Relaxed structures: Fm-3m Ag(111) on Pbcm CaNb2O4(010)

4 cells of Ag(111) on 1 of CaNb2O4(010), with [1-21] along [100]; the film is strained by +1.0% and +1.0% in the plane and −0.6% along its normal. The learned potential PET-MAD placed the film on the substrate, for up to three pairs of terminations. DFT then relaxed up to 6 Å on each side of the interface, with the rest of the substrate held and the rest of the film rigid, and the same atoms of each slab alone.

The interface (Ag20Ca8Nb16O32), relaxed in r2SCAN+rVV10:
76
Lattice="5.0485 0 0 0 5.8308 0 0 0 50.4" pbc="T T F"
Ca 0.886 4.374 7.55
O 0.046 0.006 8.911
O 0.048 2.904 8.91
O 2.581 4.37 8.895
O 2.55 1.453 8.98
Nb 1.738 0.007 10.23
Nb 4.227 1.455 10.199
Nb 1.739 2.902 10.229
Nb 4.24 4.37 10.191
O 2.591 1.455 11.522
O 0.025 2.923 11.541
O 2.572 4.371 11.5
O 0.023 5.822 11.542
Ca 0.966 1.458 13.128
Ca 4.082 4.373 13.214
O 5.01 0.027 14.808
O 5.01 2.888 14.808
O 2.487 4.373 14.832
O 2.457 1.458 14.875
Nb 3.311 0 16.141
Nb 3.311 2.915 16.141
Nb 0.804 4.373 16.097
Nb 0.804 1.458 16.186
O 2.487 1.458 17.45
O 2.457 4.373 17.407
O 5.01 2.942 17.475
O 5.01 5.804 17.475
Ca 4.082 1.458 19.068
Ca 0.966 4.373 19.154
O 0.039 0.027 20.747
O 0.039 2.888 20.747
O 2.592 1.458 20.815
O 2.561 4.373 20.772
Nb 4.245 4.373 22.037
Nb 1.738 0 22.081
Nb 4.245 1.458 22.125
Nb 1.738 2.915 22.081
O 2.592 4.373 23.347
O 2.561 1.458 23.39
O 0.039 2.942 23.414
O 0.039 5.804 23.414
Ca 0.966 1.458 25.008
Ca 4.082 4.373 25.094
O 5.015 0.014 26.674
O 2.456 1.458 26.731
O 5.015 2.903 26.674
O 2.467 4.374 26.698
Nb 0.802 1.458 28.028
Nb 3.303 2.924 27.985
Nb 0.809 4.373 28.019
Nb 3.303 5.823 27.985
O 2.486 4.374 29.208
O 4.978 0.016 29.273
O 2.501 1.458 29.279
O 4.978 2.901 29.273
Ca 4.159 1.458 30.792
Ag 2.459 4.357 33.422
Ag 2.424 1.442 33.499
Ag 4.974 2.903 33.524
Ag 4.973 5.812 33.52
Ag 3.267 2.91 35.829
Ag 0.763 4.358 35.833
Ag 3.267 5.805 35.828
Ag 0.748 1.442 35.855
Ag 4.105 1.442 38.167
Ag 1.581 2.9 38.167
Ag 4.105 4.357 38.167
Ag 1.581 5.815 38.167
Ag 2.421 1.439 40.5
Ag 4.945 2.896 40.5
Ag 2.421 4.354 40.5
Ag 4.945 5.812 40.5
Ag 0.738 1.442 42.84
Ag 3.263 2.899 42.84
Ag 0.738 4.357 42.84
Ag 3.263 5.815 42.84

The strained slab of Fm-3m Ag(111) alone (Ag20), relaxed in r2SCAN+rVV10:
20
Lattice="5.0485 0 0 0 5.8308 0 0 0 22.4" pbc="T T F"
Ag 2.439 1.444 6.533
Ag 4.967 2.902 6.532
Ag 2.446 4.36 6.531
Ag 4.966 5.816 6.533
Ag 0.761 1.444 8.872
Ag 3.285 2.902 8.869
Ag 0.765 4.359 8.87
Ag 3.285 5.817 8.87
Ag 4.128 1.441 11.196
Ag 1.604 2.899 11.196
Ag 4.128 4.357 11.196
Ag 1.604 5.814 11.196
Ag 2.444 1.438 13.529
Ag 4.968 2.896 13.529
Ag 2.444 4.353 13.529
Ag 4.968 5.811 13.529
Ag 0.761 1.441 15.869
Ag 3.285 2.899 15.869
Ag 0.761 4.356 15.869
Ag 3.285 5.814 15.869

The interface (Ag20Ca8Nb16O32), relaxed in r2SCAN+rVV10:
76
Lattice="5.0485 0 0 0 5.8308 0 0 0 50.4" pbc="T T F"
Ca 4.236 1.464 7.458
O 0.015 0.055 8.971
O 2.597 1.456 8.964
O 0.018 2.857 8.974
O 2.575 4.369 8.963
Nb 1.731 2.927 10.222
Nb 4.239 4.371 10.188
Nb 1.731 5.815 10.221
Nb 4.232 1.456 10.345
O 2.532 1.456 11.548
O 2.583 4.372 11.495
O 0.043 2.955 11.589
O 0.044 5.791 11.588
Ca 0.966 1.458 13.165
Ca 4.082 4.373 13.251
O 5.01 0.027 14.844
O 5.01 2.888 14.844
O 2.457 1.458 14.912
O 2.487 4.373 14.869
Nb 0.804 4.373 16.133
Nb 3.311 0 16.178
Nb 0.804 1.458 16.222
Nb 3.311 2.915 16.178
O 2.457 4.373 17.444
O 2.487 1.458 17.487
O 5.01 2.942 17.511
O 5.01 5.804 17.511
Ca 4.082 1.458 19.105
Ca 0.966 4.373 19.191
O 0.039 0.027 20.784
O 0.039 2.888 20.784
O 2.561 4.373 20.809
O 2.592 1.458 20.852
Nb 1.738 0 22.118
Nb 1.738 2.915 22.118
Nb 4.245 4.373 22.073
Nb 4.245 1.458 22.162
O 2.561 1.458 23.427
O 2.592 4.373 23.384
O 0.039 2.942 23.451
O 0.039 5.804 23.451
Ca 0.966 1.458 25.045
Ca 4.082 4.373 25.131
O 5.002 0.04 26.699
O 5.002 2.881 26.7
O 2.517 4.376 26.745
O 2.45 1.461 26.787
Nb 0.819 4.376 27.946
Nb 3.31 0.02 28.062
Nb 0.801 1.461 28.097
Nb 3.31 2.901 28.063
O 2.481 1.46 29.293
O 5.028 2.987 29.294
O 2.433 4.376 29.294
O 5.028 5.765 29.294
Ca 0.801 4.378 30.895
Ag 2.501 1.483 33.51
Ag 5.04 0.03 33.613
Ag 5.039 2.934 33.617
Ag 2.538 4.398 33.589
Ag 3.336 0.038 35.922
Ag 0.826 1.483 35.93
Ag 3.336 2.929 35.923
Ag 0.818 4.4 35.943
Ag 1.648 0.027 38.262
Ag 4.172 1.484 38.262
Ag 1.648 2.942 38.262
Ag 4.172 4.4 38.262
Ag 5.012 0.023 40.595
Ag 2.488 1.481 40.595
Ag 5.012 2.939 40.595
Ag 2.488 4.396 40.595
Ag 3.329 0.026 42.935
Ag 0.805 1.484 42.935
Ag 3.329 2.942 42.935
Ag 0.805 4.399 42.935
